Relaxed structures: Pm-3m HoTl(110) on Fm-3m Cu(100)

2 cells of HoTl(110) on 6 of Cu(100), with [1-10] along [011]; the film is strained by +1.5% and −4.3% in the plane and +0.8% along its normal. The learned potential PET-MAD placed the film on the substrate, for up to three pairs of terminations. DFT then relaxed up to 6 Å on each side of the interface, with the rest of the substrate held and the rest of the film rigid, and the same atoms of each slab alone.

The interface (42 Cu, 10 Ho and 10 Tl atoms), relaxed in r2SCAN+rVV10:
62
Lattice="5.0479 0 0 0 7.5718 0 0 0 38.4" pbc="T T F"
Cu 0 2.523 7.298
Cu 2.524 2.523 7.298
Cu 0 5.047 7.298
Cu 2.524 5.047 7.298
Cu 0 7.57 7.298
Cu 2.524 7.57 7.298
Cu 1.261 1.261 9.016
Cu 3.785 1.261 9.016
Cu 1.261 3.784 9.016
Cu 3.785 3.784 9.016
Cu 1.261 6.308 9.016
Cu 3.785 6.308 9.016
Cu 0.001 0.001 10.793
Cu 2.525 0.001 10.793
Cu 0.001 2.525 10.793
Cu 2.525 2.525 10.793
Cu 0.001 5.049 10.793
Cu 2.525 5.049 10.793
Cu 1.262 1.262 12.547
Cu 3.786 1.262 12.547
Cu 1.262 3.786 12.547
Cu 3.786 3.786 12.547
Cu 1.262 6.31 12.547
Cu 3.786 6.31 12.547
Cu 2.527 0 14.341
Cu 5.045 0 14.341
Cu 2.527 2.515 14.324
Cu 5.045 2.515 14.324
Cu 2.527 5.072 14.328
Cu 5.045 5.072 14.328
Cu 1.262 3.805 16.027
Cu 1.262 1.241 16.117
Cu 3.786 1.252 16.135
Cu 3.786 3.804 16.064
Cu 1.262 6.34 16.154
Cu 3.786 6.333 16.165
Cu 0.017 2.566 17.797
Cu 2.509 2.566 17.797
Cu 0.005 5.019 17.853
Cu 2.52 5.019 17.854
Cu 2.552 0.03 17.994
Cu 5.021 0.029 17.994
Ho 3.787 1.997 20.174
Tl 1.263 3.926 20.15
Ho 3.787 5.894 20.189
Tl 1.263 0.185 20.387
Ho 1.264 2.186 22.918
Ho 1.264 5.915 22.935
Tl 3.789 4.036 22.973
Tl 3.789 0.255 23.057
Tl 1.266 0.26 25.651
Ho 3.789 2.152 25.651
Tl 1.266 4.045 25.651
Ho 3.789 5.938 25.651
Ho 1.262 2.149 28.313
Ho 1.262 5.935 28.313
Tl 3.789 0.258 28.383
Tl 3.789 4.044 28.383
Tl 1.248 0.245 31.092
Ho 3.774 2.137 31.116
Tl 1.248 4.031 31.092
Ho 3.774 5.923 31.116

The strained slab of Pm-3m HoTl(110) alone (10 Ho and 10 Tl atoms), relaxed in r2SCAN+rVV10:
20
Lattice="5.0479 0 0 0 7.5718 0 0 0 24" pbc="T T F"
Tl 1.227 0.263 6.491
Tl 1.227 4.049 6.491
Ho 3.751 2.154 6.6
Ho 3.751 5.939 6.6
Tl 3.759 0.28 9.34
Ho 1.235 2.175 9.326
Tl 3.759 4.066 9.34
Ho 1.235 5.961 9.325
Tl 1.243 0.297 12.004
Ho 3.767 2.19 12.004
Tl 1.243 4.083 12.004
Ho 3.767 5.976 12.004
Tl 3.767 0.296 14.736
Ho 1.239 2.187 14.666
Tl 3.767 4.082 14.736
Ho 1.239 5.973 14.666
Tl 1.225 0.283 17.445
Tl 1.225 4.069 17.445
Ho 3.751 2.175 17.469
Ho 3.751 5.961 17.469
